Relaxed structures: Im-3m Cr(100) on I4/mmm TiAl3(001)

8 cells of Cr(100) on 5 of TiAl3(001), with [01-1] along [120]; the film is strained by +2.2% and +2.2% in the plane and −2.5% along its normal. The learned potential PET-MAD placed the film on the substrate, for up to three pairs of terminations. DFT then relaxed up to 6 Å on each side of the interface, with the rest of the substrate held and the rest of the film rigid, and the same atoms of each slab alone.

The interface (Al45Cr64Ti15), relaxed in r2SCAN+rVV10:
124
Lattice="3.8156 7.6313 0 -7.6313 3.8156 0 0 0 35.84" pbc="T T F"
Al -3.818 3.811 6.527
Al -0.002 3.811 6.527
Al -3.818 7.626 6.527
Al -0.002 7.627 6.527
Al 3.814 7.626 6.527
Ti -1.91 1.902 6.632
Ti -5.726 5.718 6.632
Ti -1.91 5.718 6.632
Ti 1.906 5.718 6.632
Ti -1.91 9.534 6.632
Al -3.817 1.909 8.677
Al -0.001 1.909 8.677
Al -5.727 3.814 8.677
Al -1.912 3.814 8.677
Al 1.904 3.814 8.677
Al -3.817 5.724 8.677
Al -0.001 5.724 8.677
Al -1.912 7.63 8.677
Al 1.904 7.63 8.677
Al -3.817 9.54 8.677
Al -1.909 1.908 10.815
Al -5.725 5.723 10.815
Al -1.909 5.723 10.815
Al 1.906 5.723 10.815
Al -1.909 9.539 10.815
Ti 0 0 10.879
Ti -3.816 3.816 10.879
Ti 0 3.816 10.879
Ti -3.816 7.631 10.879
Ti 0 7.631 10.879
Al -3.816 1.907 12.937
Al 1.907 3.815 12.937
Al 0.015 1.882 12.982
Al -5.75 3.799 12.982
Al -1.899 3.814 12.957
Al -3.818 5.713 12.958
Al 0 5.733 12.957
Al -1.918 7.632 12.958
Al 1.933 7.647 12.982
Al -3.833 9.565 12.982
Al -3.803 3.791 14.933
Al 0.023 3.829 14.933
Al -3.841 7.617 14.934
Al -0.015 7.655 14.934
Ti -1.835 1.969 15.114
Ti -5.663 5.649 15.113
Ti 1.845 5.796 15.113
Ti -1.982 9.477 15.113
Ti -1.909 5.723 15.308
Al 3.815 7.63 15.293
Al -3.817 1.908 16.733
Al 1.906 3.815 16.733
Al 0.668 1.777 17.552
Al -5.855 3.144 17.553
Al -2.713 3.983 17.581
Al -0.169 4.92 17.581
Al -3.65 6.526 17.582
Al -1.106 7.464 17.582
Al 2.035 8.3 17.552
Al -4.488 9.668 17.553
Cr 1.906 3.815 19.246
Cr -1.91 5.723 19.25
Cr -0.002 9.538 19.246
Cr -0.961 2.863 19.257
Cr -4.769 4.774 19.258
Cr 0.949 6.671 19.258
Cr -2.859 8.582 19.258
Cr 3.814 7.63 19.353
Cr 0.955 1.913 20.667
Cr -2.86 3.815 20.659
Cr -0.002 4.772 20.659
Cr 2.857 5.716 20.667
Cr -3.818 6.673 20.659
Cr -0.96 7.63 20.659
Cr 1.9 8.587 20.667
Cr -1.904 10.489 20.667
Cr -0.956 2.861 22.166
Cr 1.906 3.815 22.164
Cr -4.771 4.769 22.166
Cr -1.91 5.722 22.159
Cr 0.951 6.676 22.166
Cr 3.813 7.63 22.183
Cr -2.864 8.584 22.166
Cr -0.002 9.538 22.164
Cr 0.952 1.908 23.629
Cr -2.864 3.814 23.626
Cr -0.002 4.768 23.626
Cr 2.859 5.721 23.628
Cr -3.818 6.677 23.626
Cr -0.956 7.631 23.626
Cr 1.905 8.585 23.629
Cr -1.909 10.492 23.628
Cr -0.956 2.861 25.12
Cr 1.906 3.815 25.12
Cr -4.772 4.769 25.12
Cr -1.91 5.723 25.12
Cr 0.952 6.676 25.12
Cr 3.813 7.63 25.12
Cr -2.864 8.584 25.12
Cr -0.002 9.538 25.12
Cr 0.952 1.907 26.559
Cr -2.864 3.815 26.559
Cr -0.002 4.769 26.559
Cr 2.86 5.723 26.559
Cr -3.818 6.676 26.559
Cr -0.956 7.63 26.559
Cr 1.906 8.584 26.559
Cr -1.91 10.492 26.559
Cr -0.956 2.861 27.998
Cr 1.906 3.815 27.998
Cr -4.772 4.769 27.998
Cr -1.91 5.723 27.998
Cr 0.952 6.676 27.998
Cr 3.813 7.63 27.998
Cr -2.864 8.584 27.998
Cr -0.002 9.538 27.998
Cr 0.952 1.907 29.438
Cr -2.864 3.815 29.438
Cr -0.002 4.769 29.438
Cr 2.86 5.723 29.438
Cr -3.818 6.676 29.438
Cr -0.956 7.63 29.438
Cr 1.906 8.584 29.438
Cr -1.91 10.492 29.438

The strained slab of Im-3m Cr(100) alone (Cr64), relaxed in r2SCAN+rVV10:
64
Lattice="3.8156 7.6313 0 -7.6313 3.8156 0 0 0 24" pbc="T T F"
Cr -0.957 2.859 6.85
Cr 1.905 3.813 6.85
Cr -4.773 4.767 6.85
Cr -1.911 5.721 6.85
Cr 0.951 6.675 6.85
Cr 3.813 7.629 6.85
Cr -2.865 8.583 6.85
Cr -0.003 9.536 6.85
Cr 0.951 1.905 8.295
Cr -2.865 3.813 8.295
Cr -0.003 4.767 8.295
Cr 2.859 5.721 8.295
Cr -3.819 6.675 8.295
Cr -0.957 7.629 8.295
Cr 1.905 8.583 8.295
Cr -1.911 10.491 8.295
Cr -0.957 2.859 9.78
Cr 1.905 3.813 9.78
Cr -4.773 4.767 9.78
Cr -1.911 5.721 9.78
Cr 0.951 6.675 9.78
Cr 3.813 7.629 9.78
Cr -2.865 8.583 9.78
Cr -0.003 9.537 9.78
Cr 0.951 1.905 11.245
Cr -2.865 3.813 11.245
Cr -0.003 4.767 11.245
Cr 2.859 5.721 11.245
Cr -3.819 6.675 11.245
Cr -0.957 7.629 11.245
Cr 1.905 8.583 11.245
Cr -1.911 10.49 11.245
Cr -0.957 2.859 12.72
Cr 1.905 3.813 12.72
Cr -4.773 4.767 12.72
Cr -1.911 5.721 12.72
Cr 0.951 6.675 12.72
Cr 3.813 7.629 12.72
Cr -2.865 8.583 12.72
Cr -0.003 9.537 12.72
Cr 0.951 1.905 14.159
Cr -2.865 3.813 14.159
Cr -0.003 4.767 14.159
Cr 2.859 5.721 14.159
Cr -3.819 6.675 14.159
Cr -0.957 7.629 14.159
Cr 1.905 8.583 14.159
Cr -1.911 10.49 14.159
Cr -0.957 2.859 15.598
Cr 1.905 3.813 15.598
Cr -4.773 4.767 15.598
Cr -1.911 5.721 15.598
Cr 0.951 6.675 15.598
Cr 3.813 7.629 15.598
Cr -2.865 8.583 15.598
Cr -0.003 9.537 15.598
Cr 0.951 1.905 17.037
Cr -2.865 3.813 17.037
Cr -0.003 4.767 17.037
Cr 2.859 5.721 17.037
Cr -3.819 6.675 17.037
Cr -0.957 7.629 17.037
Cr 1.905 8.583 17.037
Cr -1.911 10.49 17.037

The interface (Al45Cr64Ti15), relaxed in r2SCAN+rVV10:
124
Lattice="3.8156 7.6313 0 -7.6313 3.8156 0 0 0 35.84" pbc="T T F"
Al -3.816 1.908 6.527
Al 0 1.908 6.527
Al -5.726 3.818 6.527
Al -1.91 3.818 6.527
Al 1.906 3.818 6.527
Al -3.816 5.724 6.527
Al 0 5.724 6.527
Al -1.91 7.633 6.527
Al 1.906 7.633 6.527
Al -3.816 9.539 6.527
Al -1.908 1.907 8.626
Ti -7.63 3.814 8.567
Ti -3.815 3.814 8.567
Ti 0.001 3.814 8.567
Al -5.724 5.723 8.626
Al -1.908 5.723 8.626
Al 1.907 5.723 8.626
Ti -3.815 7.63 8.567
Ti 0.001 7.63 8.567
Al -1.908 9.539 8.626
Al -3.816 1.907 10.713
Al 0 1.907 10.713
Al -5.724 3.816 10.713
Al -1.909 3.816 10.713
Al 1.907 3.816 10.713
Al -3.816 5.723 10.713
Al 0 5.723 10.713
Al -1.909 7.632 10.713
Al 1.907 7.632 10.713
Al -3.816 9.538 10.713
Ti -1.902 1.897 12.832
Al -7.617 3.813 12.845
Al -3.818 3.801 12.845
Al -0.001 3.815 12.847
Ti -5.714 5.729 12.832
Ti -1.918 5.716 12.832
Ti 1.901 5.733 12.832
Al -3.814 7.645 12.845
Al -0.015 7.632 12.845
Ti -1.908 9.538 12.84
Al 0.03 1.903 14.949
Al -1.912 3.785 14.95
Al 1.911 3.846 14.949
Al -3.816 5.723 14.924
Al -0.031 5.727 14.95
Al 1.907 7.63 14.923
Al -5.695 3.772 14.978
Al -1.937 7.674 14.978
Al -0.044 9.51 14.978
Al -3.773 9.567 14.978
Al -1.952 1.864 16.893
Al -5.681 5.679 16.893
Al -1.952 5.767 16.896
Al 1.95 5.766 16.895
Ti 0.042 0.084 17.135
Ti -3.732 3.772 17.136
Ti -0.042 7.546 17.134
Ti -3.902 7.673 17.135
Ti -0.001 3.814 17.205
Al -1.909 9.537 17.559
Cr -0.93 1.924 19.234
Cr -1.894 4.74 19.235
Cr 0.922 5.702 19.234
Cr -5.746 6.703 19.234
Cr -4.971 3.841 19.297
Cr -2.667 7.601 19.298
Cr 0.024 8.781 19.299
Cr -3.848 10.291 19.296
Cr -0.003 3.812 20.643
Cr -2.884 2.917 20.669
Cr -6.739 4.748 20.669
Cr -3.819 5.721 20.651
Cr -0.9 6.693 20.669
Cr 1.904 7.628 20.651
Cr -4.755 8.525 20.669
Cr -1.912 9.536 20.704
Cr -0.965 1.91 22.16
Cr -4.788 3.824 22.179
Cr -1.907 4.773 22.16
Cr 0.957 5.715 22.16
Cr -5.732 6.667 22.16
Cr -2.851 7.617 22.179
Cr 0.007 8.597 22.18
Cr -3.831 10.475 22.179
Cr -2.864 2.865 23.633
Cr -0.004 3.813 23.623
Cr -6.687 4.769 23.633
Cr -3.82 5.72 23.629
Cr -0.952 6.672 23.633
Cr 1.904 7.628 23.629
Cr -4.776 8.576 23.633
Cr -1.912 9.536 23.64
Cr -0.958 1.905 25.12
Cr -4.774 3.813 25.12
Cr -1.912 4.766 25.12
Cr 0.95 5.72 25.12
Cr -5.728 6.674 25.12
Cr -2.866 7.628 25.12
Cr -0.004 8.582 25.12
Cr -3.82 10.49 25.12
Cr -2.866 2.859 26.559
Cr -0.004 3.813 26.559
Cr -6.681 4.766 26.559
Cr -3.82 5.72 26.559
Cr -0.958 6.674 26.559
Cr 1.904 7.628 26.559
Cr -4.774 8.582 26.559
Cr -1.912 9.536 26.559
Cr -0.958 1.905 27.999
Cr -4.774 3.813 27.999
Cr -1.912 4.766 27.999
Cr 0.95 5.72 27.999
Cr -5.728 6.674 27.999
Cr -2.866 7.628 27.999
Cr -0.004 8.582 27.999
Cr -3.82 10.49 27.999
Cr -2.866 2.859 29.438
Cr -0.004 3.813 29.438
Cr -6.681 4.766 29.438
Cr -3.82 5.72 29.438
Cr -0.958 6.674 29.438
Cr 1.904 7.628 29.438
Cr -4.774 8.582 29.438
Cr -1.912 9.536 29.438
